Relaxed surfaces of HfSnO4 (P2/c)

Miller indices refer to the conventional cell with roughly a = 4.8 Å, b = 5.8 Å, c = 5.3 Å, beta = 90.4°. A slab's termination, or an adsorbate's site, needn't be the most stable one. Unless it was free, the lattice is the bulk crystal's, which may come from another functional.

A (010) slab (4 Hf, 16 O and 4 Sn atoms), relaxed in RPBE:
24
Lattice="4.8993 0 0 0.0824 5.3305 0 0 0 25.4262" pbc="T T F"
O 3.676 2.84 7.504
O 1.347 5.156 7.504
Sn 2.47 1.333 8.061
Hf 0.062 3.998 8.67
O 3.796 0.359 9.205
O 1.144 2.306 9.205
O 3.841 3.085 10.408
O 1.182 4.911 10.408
Hf 0.021 1.333 10.834
Sn 2.511 3.998 11.708
O 3.568 0.409 12.089
O 1.372 2.256 12.089
O 3.609 3.075 13.337
O 1.414 4.921 13.337
Sn 2.47 1.333 13.718
Hf 0.062 3.998 14.592
O 3.8 0.42 15.018
O 1.141 2.246 15.018
O 3.837 3.024 16.221
O 1.186 4.972 16.221
Hf 0.021 1.333 16.756
Sn 2.511 3.998 17.365
O 3.635 0.175 17.923
O 1.306 2.491 17.923

A (010) slab with H added as an adsorbate (1 H, 8 Hf, 32 O and 8 Sn atoms, net moment 1 μB), relaxed in RPBE with the first 30 atoms held:
49
Lattice="-4.8169 5.3305 0 -4.9817 -5.3305 0 0 0 25.4262" pbc="T T F"
O -6.205 -2.491 6.254
O -8.534 -0.175 6.254
O -3.635 -0.175 6.254
O -6.122 2.84 6.254
Sn -7.328 1.333 6.811
Sn -2.429 1.333 6.811
Hf -4.92 -1.333 7.42
Hf -4.837 3.998 7.42
O -3.837 -3.024 7.955
O -6.002 0.359 7.955
O -1.103 0.359 7.955
O -3.755 2.306 7.955
O -6.04 -2.246 9.158
O -8.699 -0.42 9.158
O -3.8 -0.42 9.158
O -5.958 3.085 9.158
Hf -4.961 -3.998 9.584
Hf -4.879 1.333 9.584
Sn -7.37 -1.333 10.458
Sn -2.47 -1.333 10.458
O -3.609 -3.075 10.839
O -6.23 0.409 10.839
O -1.331 0.409 10.839
O -3.527 2.256 10.839
O -6.272 -2.256 12.087
O -8.467 -0.409 12.087
O -3.568 -0.409 12.087
O -6.189 3.075 12.087
Sn -7.328 1.333 12.468
Sn -2.429 1.333 12.468
Hf -4.913 -1.3 13.349
Hf -4.864 3.984 13.364
O -3.826 -3.067 13.747
O -1.105 0.403 13.736
O -6.007 0.439 13.789
O -3.77 2.226 13.778
O -6.049 -2.278 14.932
O -8.739 -0.406 15.026
O -3.793 -0.405 15.017
O -5.946 3.058 15.071
Hf -4.91 -3.957 15.403
Hf -4.858 1.326 15.504
Sn -7.336 -1.316 16.122
Sn -2.552 -1.439 16.342
O -3.761 -3.056 16.707
O -6.138 0.181 16.688
O -3.465 2.425 16.708
O -1.331 0.533 16.762
H -2.051 1.152 17.038

A (010) slab (8 Hf, 32 O and 8 Sn atoms), relaxed in RPBE with the first 30 atoms held:
48
Lattice="-4.8169 5.3305 0 -4.9817 -5.3305 0 0 0 25.4262" pbc="T T F"
O -6.205 -2.491 6.254
O -8.534 -0.175 6.254
O -3.635 -0.175 6.254
O -6.122 2.84 6.254
Sn -7.328 1.333 6.811
Sn -2.429 1.333 6.811
Hf -4.92 -1.333 7.42
Hf -4.837 3.998 7.42
O -3.837 -3.024 7.955
O -6.002 0.359 7.955
O -1.103 0.359 7.955
O -3.755 2.306 7.955
O -6.04 -2.246 9.158
O -8.699 -0.42 9.158
O -3.8 -0.42 9.158
O -5.958 3.085 9.158
Hf -4.961 -3.998 9.584
Hf -4.879 1.333 9.584
Sn -7.37 -1.333 10.458
Sn -2.47 -1.333 10.458
O -3.609 -3.075 10.839
O -6.23 0.409 10.839
O -1.331 0.409 10.839
O -3.527 2.256 10.839
O -6.272 -2.256 12.087
O -8.467 -0.409 12.087
O -3.568 -0.409 12.087
O -6.189 3.075 12.087
Sn -7.328 1.333 12.468
Sn -2.429 1.333 12.468
Hf -4.92 -1.331 13.341
Hf -4.838 4 13.341
O -3.842 -3.085 13.767
O -6 0.419 13.766
O -1.102 0.418 13.766
O -3.759 2.246 13.768
O -6.045 -2.306 14.97
O -8.697 -0.358 14.973
O -3.796 -0.359 14.97
O -5.961 3.024 14.974
Hf -4.959 -3.994 15.508
Hf -4.875 1.336 15.507
Sn -7.368 -1.33 16.115
Sn -2.469 -1.33 16.115
O -3.677 -2.838 16.673
O -6.161 0.177 16.672
O -1.265 0.178 16.673
O -3.592 2.492 16.672
